Relaxed structures from a DFT study of F on O's site in amorphous In-Ga-Zn oxide (In:Ga:Zn = 2:2:1)

They can include metastable forms and reference structures, such as a clean host or a free molecule. Learned potentials proposed many of the starting structures, and made any amorphous part.

A periodic cell (FGa28In28O97Zn14, charge +1), relaxed in r2SCAN:
168
Lattice="12.9777 0 0 0 12.9777 0 0 0 12.9777" pbc="T T T"
O 5.233 5.684 0.077
O 7.81 7.779 0.089
Ga 9.254 10.73 0.055
Ga 6.199 11.064 0.21
Zn 4.902 3.661 0.366
In 3.304 6.494 0.419
O 6.027 12.87 0.456
Zn 2.117 2.439 0.574
In 12.645 10.034 0.57
In 10.919 5.186 0.707
Ga 9.59 7.851 0.733
O 9.514 3.685 0.777
O 1.822 9.904 0.86
O 3.347 1.031 1.034
O 4.674 10.243 1.029
O 10.286 9.555 1.133
O 12.749 12.216 1.097
O 9.146 0.705 1.171
O 7.758 10.762 1.172
In 6.514 6.743 1.434
Ga 0.519 6.796 1.625
O 12.548 8.324 1.841
O 9.855 6.534 1.999
O 4.626 7.475 2.041
O 12.473 5.335 2.077
In 7.309 0.161 2.165
O 1.688 3.214 2.323
O 4.723 3.563 2.306
O 2.186 6.32 2.26
In 9.692 2.338 2.392
O 7.194 5.052 2.447
Zn 3.869 0.224 2.626
Ga 4.724 9.243 2.6
Ga 2.005 10.305 2.676
O 7.664 2.185 3.005
O 11.637 2.73 3.004
Ga 0.112 3.883 2.991
O 7.462 7.783 3.021
Zn 8.038 9.782 2.963
Ga 12.604 12.259 2.956
Ga 6.401 3.553 3.072
O 0.26 10.515 3.14
Ga 3.228 3.299 3.337
O 5.623 0.098 3.382
In 11.39 9.367 3.393
O 2.832 11.762 3.446
O 10.974 11.635 3.494
In 8.686 6.032 3.613
O 3.105 9.101 3.559
O 8.077 11.8 3.712
O 5.953 9.796 3.787
In 3.282 6.818 3.881
O 0.257 0.588 4.053
O 3.42 1.653 4.179
O 9.512 9.263 4.175
O 9.823 1.184 4.445
O 9.191 4.212 4.637
Ga 9.633 12.288 4.56
O 3.209 4.538 4.725
O 0.404 4.185 4.794
Zn 6.5 11.455 4.842
In 11.772 1.733 4.932
O 6.069 3.313 4.906
O 4.996 6.693 5.048
O 12.256 8.25 5.008
Zn 1.839 0.983 5.058
In 6.641 8.061 5.077
In 5.267 1.204 5.171
In 8.243 2.465 5.33
In 3.411 11.052 5.348
O 8.144 6.668 5.522
O 2.295 7.206 5.678
Zn 5.16 4.851 5.768
O 7.224 0.796 5.914
Ga 0.931 8.376 5.884
Zn 9.188 9.864 6.001
O 5.105 12.151 5.987
Ga 2.024 4.041 6.137
O 7.236 9.865 6.107
O 1.493 10.095 6.148
Ga 12.288 4.628 6.242
O 9.785 11.7 6.303
O 2.281 12.603 6.38
O 10.957 5.84 6.521
O 1.654 2.268 6.638
O 11.612 2.954 6.565
Ga 11.432 7.618 6.568
In 8.915 5.13 6.668
Zn 3.948 7.537 6.745
O 4.136 9.587 6.662
O 12.047 0.1 6.841
In 0.535 11.697 7.144
O 10.071 8.615 7.217
O 4.837 1.637 7.332
O 8.636 3.193 7.295
F 3.549 4.375 7.294
O 0.821 4.954 7.266
O 5.846 7.7 7.366
O 6.135 4.84 7.527
O 0.065 7.809 7.469
In 6.587 0.354 7.841
In 6.009 9.783 7.819
Ga 10.35 12.626 7.888
In 2.971 0.936 7.968
In 12.608 1.896 8.091
In 2.768 9.794 8.254
Ga 6.466 6.39 8.449
O 8.572 0.026 8.529
O 8.354 6.293 8.455
In 5.267 3.262 8.622
O 2.916 7.621 8.611
Ga 9.089 8.052 8.615
In 1.157 6.459 8.685
O 10.809 1.194 8.91
O 0.94 10.562 8.872
O 1.122 0.579 8.981
O 6.319 11.584 8.957
O 3.407 11.982 8.962
O 7.788 9.262 9.1
In 8.993 2.242 9.157
O 10.513 11.237 9.254
O 6.788 1.959 9.378
O 4.525 9.637 9.459
O 3.192 2.509 9.659
O 12.95 3.035 9.82
In 8.364 11.312 9.875
O 10.177 3.849 10.015
O 9.96 7.439 10.087
O 4.918 4.592 10.179
Zn 9.363 5.561 10.219
O 6.081 7.121 10.198
Zn 4.158 7.856 10.197
Ga 4.821 11.391 10.224
O 1.926 5.271 10.346
O 12.744 6.749 10.301
In 1.722 11.931 10.272
Zn 1.456 1.999 10.44
Ga 3.252 4.061 10.708
Ga 11.403 11.093 10.826
O 4.938 0.173 10.929
Ga 11.544 3.078 10.994
Ga 11.457 7.804 11.063
In 7.283 8.633 11.19
O 12.943 12.011 11.304
O 8.711 2.055 11.418
Zn 6.156 5.473 11.352
O 8.972 9.859 11.434
In 6.696 1.09 11.473
O 8.014 5.099 11.544
Ga 0.517 5.555 11.513
O 6.043 10.344 11.523
O 12.025 9.488 11.571
O 3.243 11.252 11.631
O 8.157 12.518 11.595
O 3.608 8.118 12.049
O 11.3 1.524 12.102
O 1.2 1.38 12.222
O 12.223 4.383 12.18
Ga 9.609 0.616 12.328
O 10.565 11.881 12.361
Ga 8.204 3.534 12.454
Zn 4.037 0.136 12.587
Ga 12.69 0.364 12.586
O 3.119 3.896 12.558
O 10.823 6.993 12.595
O 6.504 2.822 12.734
Ga 3.321 9.789 12.743
O 1.2 6.568 12.879

A periodic cell (FGa28In28O97Zn14, charge +1), relaxed in HSE06:
168
Lattice="12.9777 0 0 0 12.9777 0 0 0 12.9777" pbc="T T T"
O 5.208 5.694 0.087
O 7.802 7.756 0.084
Ga 9.257 10.699 0.063
Ga 6.212 11.07 0.212
Zn 4.892 3.664 0.365
In 3.326 6.567 0.452
O 6.038 12.869 0.473
Zn 2.131 2.399 0.556
In 12.663 10.071 0.563
O 9.492 3.705 0.727
In 10.923 5.173 0.692
Ga 9.583 7.827 0.736
O 1.826 9.951 0.887
O 4.682 10.26 1.038
O 9.109 0.706 1.144
O 3.301 0.959 1.052
O 10.265 9.525 1.136
O 12.727 12.218 1.114
O 7.762 10.753 1.171
In 6.52 6.742 1.441
Ga 0.53 6.848 1.599
O 12.578 8.385 1.842
O 12.485 5.392 2.04
O 9.839 6.495 1.984
O 4.653 7.494 2.04
In 7.301 0.171 2.177
In 9.661 2.34 2.312
O 1.693 3.232 2.289
O 4.712 3.533 2.309
O 2.19 6.39 2.263
O 7.17 5.054 2.458
Ga 4.733 9.26 2.604
Zn 3.863 0.225 2.663
Ga 2.006 10.317 2.714
O 11.616 2.771 2.801
Ga 0.111 3.913 2.896
O 7.669 2.202 2.994
O 7.476 7.769 3.023
Zn 8.064 9.787 2.961
Ga 12.595 12.288 2.983
Ga 6.386 3.547 3.069
O 0.277 10.56 3.206
Ga 3.209 3.29 3.34
O 5.63 0.139 3.397
In 11.415 9.401 3.41
O 3.116 9.092 3.541
O 10.968 11.642 3.479
O 2.857 11.748 3.502
In 8.681 6.01 3.602
O 8.095 11.842 3.716
O 5.983 9.795 3.775
In 3.274 6.841 3.894
O 0.202 0.647 4.074
O 3.405 1.66 4.207
O 9.538 9.262 4.162
O 9.873 1.24 4.414
O 9.222 4.217 4.641
Ga 9.663 12.344 4.553
O 0.229 3.99 4.744
O 3.118 4.545 4.701
In 11.794 1.99 4.785
Zn 6.513 11.454 4.831
O 6.062 3.329 4.9
O 4.994 6.7 5.039
O 12.269 8.265 5.021
Zn 1.807 0.98 5.085
In 6.654 8.055 5.058
In 5.27 1.225 5.184
In 8.276 2.476 5.319
In 3.419 11.089 5.407
O 8.112 6.626 5.501
O 2.307 7.241 5.68
Zn 5.235 4.887 5.778
O 7.224 0.85 5.92
Ga 0.933 8.385 5.91
Zn 9.196 9.877 5.982
O 5.134 12.17 5.987
O 7.236 9.835 6.106
Ga 2.075 4.007 6.176
O 1.516 10.086 6.198
Ga 12.288 4.59 6.274
O 9.765 11.717 6.278
O 2.27 12.606 6.412
O 10.975 5.828 6.525
O 11.619 2.914 6.606
Ga 11.436 7.609 6.564
O 1.682 2.264 6.66
In 8.931 5.142 6.667
O 4.148 9.612 6.689
Zn 3.947 7.559 6.754
O 12.046 12.953 6.985
O 0.856 4.998 7.188
O 10.064 8.598 7.197
In 0.563 11.654 7.209
O 4.84 1.629 7.347
O 8.651 3.213 7.284
F 3.593 4.386 7.275
O 5.837 7.693 7.376
O 0.061 7.792 7.476
O 6.155 4.842 7.552
In 6.593 0.335 7.824
In 6.025 9.767 7.824
Ga 10.339 12.577 7.903
In 2.973 0.938 7.992
In 12.554 1.796 8.109
In 2.792 9.788 8.286
O 8.361 6.313 8.445
Ga 6.478 6.4 8.46
O 8.554 12.95 8.513
In 5.303 3.249 8.618
O 2.908 7.622 8.628
Ga 9.107 8.065 8.622
In 1.16 6.458 8.687
O 10.751 1.165 8.933
O 0.978 10.526 8.925
O 6.308 11.571 8.944
O 1.131 0.556 9.005
O 3.403 11.982 8.98
In 8.986 2.244 9.138
O 7.791 9.25 9.113
O 10.49 11.204 9.282
O 6.805 1.942 9.354
O 4.538 9.637 9.469
O 3.182 2.492 9.64
O 12.911 2.993 9.789
In 8.348 11.304 9.882
O 10.158 3.839 10.027
O 10.008 7.429 10.06
O 4.92 4.571 10.16
Zn 9.359 5.565 10.203
O 6.077 7.126 10.207
Zn 4.157 7.87 10.216
Ga 4.824 11.398 10.22
O 1.912 5.228 10.319
O 12.782 6.762 10.321
In 1.72 11.923 10.295
Zn 1.435 2.002 10.429
Ga 3.259 4.036 10.683
Ga 11.392 11.08 10.843
O 4.954 0.166 10.946
Ga 11.533 3.068 10.987
Ga 11.474 7.795 11.073
In 7.263 8.637 11.203
O 12.938 11.984 11.329
O 8.698 2.044 11.4
Zn 6.127 5.473 11.355
O 8.943 9.851 11.44
In 6.697 1.093 11.461
O 7.988 5.097 11.498
Ga 0.539 5.547 11.517
O 6.037 10.341 11.535
O 12.013 9.483 11.598
O 3.238 11.265 11.639
O 8.14 12.52 11.576
O 11.282 1.509 12.094
O 3.594 8.156 12.068
O 1.172 1.369 12.209
O 12.227 4.382 12.161
Ga 9.59 0.602 12.308
Ga 8.193 3.537 12.402
O 10.542 11.868 12.363
O 3.133 3.813 12.511
Zn 4.054 0.108 12.61
Ga 12.674 0.357 12.589
O 10.821 6.981 12.595
O 6.493 2.834 12.692
Ga 3.32 9.824 12.767
O 1.236 6.556 12.877

A periodic cell (FGa28In28O97Zn14, charge -1), relaxed in r2SCAN:
168
Lattice="12.9777 0 0 0 12.9777 0 0 0 12.9777" pbc="T T T"
Ga 9.223 10.74 0.006
O 5.443 5.573 0.138
O 7.816 7.805 0.087
Ga 6.166 11.113 0.209
Zn 4.951 3.607 0.306
In 3.337 6.622 0.334
In 12.599 10.04 0.526
O 6.042 12.921 0.456
Zn 2.122 2.279 0.577
In 10.915 5.195 0.702
Ga 9.592 7.867 0.719
O 9.536 3.675 0.806
O 1.772 9.968 0.875
O 3.172 0.753 1.063
O 10.263 9.579 1.087
O 4.636 10.342 1.059
O 7.74 10.775 1.148
O 12.737 12.215 1.062
O 9.19 0.694 1.165
In 6.566 6.725 1.458
Ga 0.477 6.853 1.603
O 12.511 8.389 1.88
O 9.846 6.541 1.986
O 4.664 7.493 1.988
In 7.346 0.16 2.144
O 12.48 5.346 2.062
O 4.764 3.445 2.242
O 2.174 6.444 2.179
O 1.691 3.205 2.261
In 9.734 2.319 2.406
O 7.213 5.058 2.54
Zn 3.942 0.136 2.619
Ga 4.707 9.25 2.575
Ga 1.995 10.302 2.697
Zn 8.05 9.772 2.945
Ga 12.611 12.268 2.918
O 7.697 2.175 3.001
Ga 0.122 3.888 2.974
O 7.495 7.786 3.036
O 11.653 2.738 3.055
Ga 6.415 3.533 3.058
O 0.283 10.555 3.237
Ga 3.252 3.262 3.265
O 5.678 0.065 3.383
In 11.424 9.407 3.443
O 3.096 9.063 3.539
O 2.879 11.715 3.475
O 10.979 11.655 3.481
In 8.725 6.034 3.64
O 8.093 11.769 3.688
O 5.944 9.776 3.771
In 3.266 6.783 3.854
O 0.285 0.623 3.958
O 3.472 1.629 4.109
O 9.532 9.264 4.17
O 9.835 1.168 4.441
O 3.192 4.546 4.596
Ga 9.627 12.275 4.559
O 9.226 4.214 4.66
O 0.412 4.315 4.751
Zn 6.504 11.437 4.814
O 6.084 3.309 4.891
Zn 1.876 0.964 4.957
In 11.796 1.644 4.976
O 4.986 6.659 5.037
In 6.613 8.032 5.064
O 12.265 8.263 5.051
In 5.292 1.188 5.16
In 8.253 2.461 5.322
In 3.419 11.014 5.377
O 8.134 6.66 5.538
O 2.293 7.191 5.672
Zn 5.185 4.823 5.812
O 7.264 0.768 5.889
Ga 0.946 8.378 5.923
Ga 2.005 4.072 6.039
Zn 9.169 9.827 6
O 5.128 12.113 5.977
O 7.22 9.816 6.098
Ga 12.278 4.623 6.218
O 1.499 10.092 6.221
O 9.736 11.672 6.296
O 2.303 12.601 6.286
O 1.666 2.288 6.475
O 10.955 5.839 6.53
O 11.652 2.941 6.555
Ga 11.447 7.612 6.608
O 11.995 0.091 6.721
In 8.919 5.123 6.68
O 4.116 9.542 6.694
Zn 3.93 7.493 6.769
O 4.895 1.651 7.244
F 3.505 4.53 7.156
O 10.056 8.59 7.224
In 0.568 11.772 7.204
O 8.662 3.18 7.284
O 0.805 4.912 7.257
O 5.821 7.648 7.396
O 0.085 7.772 7.495
O 6.064 4.76 7.616
In 6.578 0.4 7.835
In 5.99 9.762 7.812
Ga 10.345 12.633 7.843
In 2.975 0.935 7.858
In 12.643 1.899 8.109
In 2.734 9.776 8.304
O 8.569 0.05 8.514
Ga 6.416 6.327 8.492
O 8.321 6.264 8.457
Ga 9.042 8.027 8.607
O 1.032 0.41 8.687
In 1.165 6.374 8.695
O 2.9 7.579 8.669
In 5.076 3.231 8.769
O 10.822 1.181 8.872
O 0.936 10.57 8.932
O 6.319 11.594 8.929
O 3.409 11.978 8.918
In 9.001 2.239 9.147
O 7.771 9.267 9.077
O 10.503 11.242 9.214
O 3.249 2.359 9.345
O 6.775 1.986 9.401
O 4.53 9.637 9.461
In 8.352 11.324 9.842
O 0.052 2.907 9.871
O 10.262 3.824 9.947
O 9.957 7.424 10.056
O 4.889 4.707 10.247
Zn 9.437 5.529 10.177
O 12.686 6.702 10.235
O 6.103 7.143 10.23
Zn 4.162 7.875 10.248
Ga 4.803 11.417 10.191
In 1.715 12.099 10.228
O 1.772 5.021 10.365
Zn 1.831 2.572 10.576
Ga 11.413 11.089 10.775
O 4.963 0.186 10.916
Ga 11.592 3.032 10.978
Ga 11.452 7.794 11.037
In 7.251 8.668 11.197
Ga 3.386 4.912 11.311
O 12.944 11.983 11.282
O 8.791 2.045 11.392
Zn 6.271 5.491 11.374
O 8.953 9.865 11.388
In 6.722 1.093 11.46
O 8.121 5.062 11.517
Ga 0.434 5.594 11.537
O 11.999 9.478 11.532
O 6.036 10.394 11.521
O 3.209 11.352 11.592
O 8.177 12.517 11.589
O 1.277 1.323 12.063
O 11.341 1.51 12.121
O 3.629 8.318 12.061
O 12.189 4.361 12.182
Ga 9.652 0.601 12.319
O 3.271 3.308 12.292
O 10.566 11.858 12.32
Ga 8.266 3.506 12.448
Zn 3.989 0.194 12.519
Ga 12.763 0.366 12.527
O 10.8 6.994 12.572
O 6.601 2.771 12.757
O 0.963 6.773 12.814
Ga 3.268 9.946 12.757

A periodic cell (FGa28In28O97Zn14, charge -1), relaxed in HSE06:
168
Lattice="12.9777 0 0 0 12.9777 0 0 0 12.9777" pbc="T T T"
O 5.481 5.558 0.147
O 7.815 7.794 0.078
Ga 6.178 11.109 0.205
Zn 4.965 3.609 0.312
In 3.338 6.627 0.324
In 12.6 10.014 0.54
O 6.061 12.909 0.47
Zn 2.132 2.267 0.589
In 10.925 5.193 0.702
Ga 9.586 7.847 0.717
O 9.545 3.678 0.799
O 1.765 9.988 0.878
O 4.637 10.342 1.045
O 3.185 0.744 1.073
O 10.268 9.555 1.065
O 7.75 10.749 1.127
O 12.717 12.196 1.052
O 9.182 0.709 1.165
In 6.572 6.718 1.457
Ga 0.478 6.85 1.614
O 12.516 8.392 1.908
O 9.842 6.521 1.982
O 4.681 7.493 1.965
In 7.344 0.185 2.147
O 12.486 5.335 2.058
O 2.182 6.47 2.173
O 1.686 3.195 2.281
O 4.772 3.432 2.251
In 9.735 2.324 2.397
Zn 3.942 0.137 2.641
O 7.204 5.061 2.553
Ga 4.71 9.245 2.553
Ga 2.001 10.297 2.703
Zn 8.056 9.773 2.932
Ga 12.613 12.266 2.91
O 7.712 2.191 3.003
Ga 0.117 3.882 2.988
O 7.508 7.773 3.029
O 11.641 2.737 3.071
Ga 6.416 3.534 3.07
O 0.291 10.561 3.238
Ga 3.256 3.264 3.267
O 5.691 0.099 3.39
O 3.104 9.047 3.503
In 11.443 9.415 3.469
O 2.9 11.692 3.489
O 10.99 11.656 3.49
In 8.72 6.02 3.631
O 5.962 9.765 3.735
O 8.091 11.786 3.671
In 3.265 6.79 3.85
O 0.272 0.616 3.967
O 3.482 1.636 4.117
O 9.545 9.287 4.155
O 9.832 1.165 4.453
Ga 9.624 12.27 4.549
O 3.182 4.563 4.575
O 9.219 4.219 4.67
O 0.408 4.323 4.756
Zn 6.484 11.434 4.773
O 6.086 3.317 4.898
Zn 1.873 0.987 4.96
In 11.784 1.626 4.979
O 4.987 6.673 5.027
In 6.619 8.025 5.034
O 12.265 8.274 5.069
In 5.296 1.199 5.174
In 8.259 2.471 5.332
In 3.411 11.042 5.403
O 8.126 6.647 5.521
O 2.297 7.223 5.654
Zn 5.203 4.838 5.826
O 7.256 0.805 5.91
Ga 0.946 8.391 5.935
Ga 2.015 4.09 6.031
Zn 9.158 9.814 5.994
O 5.13 12.122 5.951
O 7.204 9.786 6.086
Ga 12.294 4.61 6.235
O 1.495 10.105 6.219
O 9.721 11.666 6.284
O 2.296 12.617 6.292
O 1.714 2.309 6.463
O 10.97 5.829 6.535
O 11.702 2.915 6.557
Ga 11.454 7.604 6.617
O 11.989 0.062 6.737
In 8.934 5.138 6.673
O 4.109 9.567 6.703
Zn 3.921 7.509 6.765
F 3.51 4.584 7.128
O 10.05 8.571 7.216
In 0.579 11.777 7.202
O 4.896 1.643 7.262
O 8.682 3.204 7.284
O 0.82 4.933 7.256
O 5.8 7.647 7.409
O 0.09 7.767 7.497
O 6.049 4.762 7.649
In 6.575 0.402 7.841
In 5.992 9.75 7.808
Ga 10.323 12.608 7.839
In 2.968 0.956 7.856
In 12.607 1.862 8.136
In 2.742 9.781 8.311
O 8.321 6.275 8.446
O 8.553 0.033 8.512
Ga 6.419 6.336 8.495
Ga 9.048 8.032 8.615
O 1.035 0.413 8.68
In 1.168 6.378 8.707
O 2.882 7.596 8.676
In 5.078 3.228 8.794
O 10.786 1.167 8.852
O 0.952 10.573 8.915
O 6.312 11.586 8.909
O 3.402 11.993 8.925
In 8.995 2.242 9.141
O 7.77 9.263 9.078
O 10.487 11.237 9.224
O 3.251 2.36 9.346
O 6.78 1.985 9.399
O 4.528 9.648 9.456
In 8.339 11.325 9.843
O 0.038 2.878 9.874
O 10.261 3.809 9.948
O 9.986 7.414 10.037
Zn 9.438 5.523 10.172
O 12.704 6.717 10.242
O 6.106 7.147 10.235
Ga 4.802 11.425 10.179
In 1.707 12.087 10.213
O 4.876 4.694 10.27
Zn 4.159 7.892 10.255
O 1.768 5.02 10.38
Zn 1.827 2.568 10.582
Ga 11.401 11.089 10.781
O 4.985 0.171 10.932
Ga 11.589 3.03 10.988
Ga 11.459 7.792 11.045
In 7.241 8.673 11.201
O 12.929 12.002 11.247
Ga 3.379 4.904 11.342
O 8.794 2.04 11.386
Zn 6.27 5.487 11.374
O 8.936 9.864 11.375
In 6.729 1.093 11.455
O 8.121 5.042 11.498
Ga 0.436 5.604 11.545
O 11.993 9.483 11.547
O 6.033 10.386 11.521
O 3.192 11.36 11.587
O 8.169 12.524 11.572
O 1.262 1.326 12.081
O 11.335 1.502 12.12
O 3.596 8.332 12.061
O 12.181 4.37 12.173
Ga 9.643 0.597 12.319
O 3.277 3.292 12.302
O 10.547 11.856 12.313
Ga 8.273 3.499 12.44
Zn 3.992 0.174 12.528
Ga 12.756 0.356 12.519
O 10.789 6.981 12.566
O 6.611 2.759 12.745
O 0.92 6.79 12.823
Ga 3.257 9.96 12.756
Ga 9.231 10.713 12.976
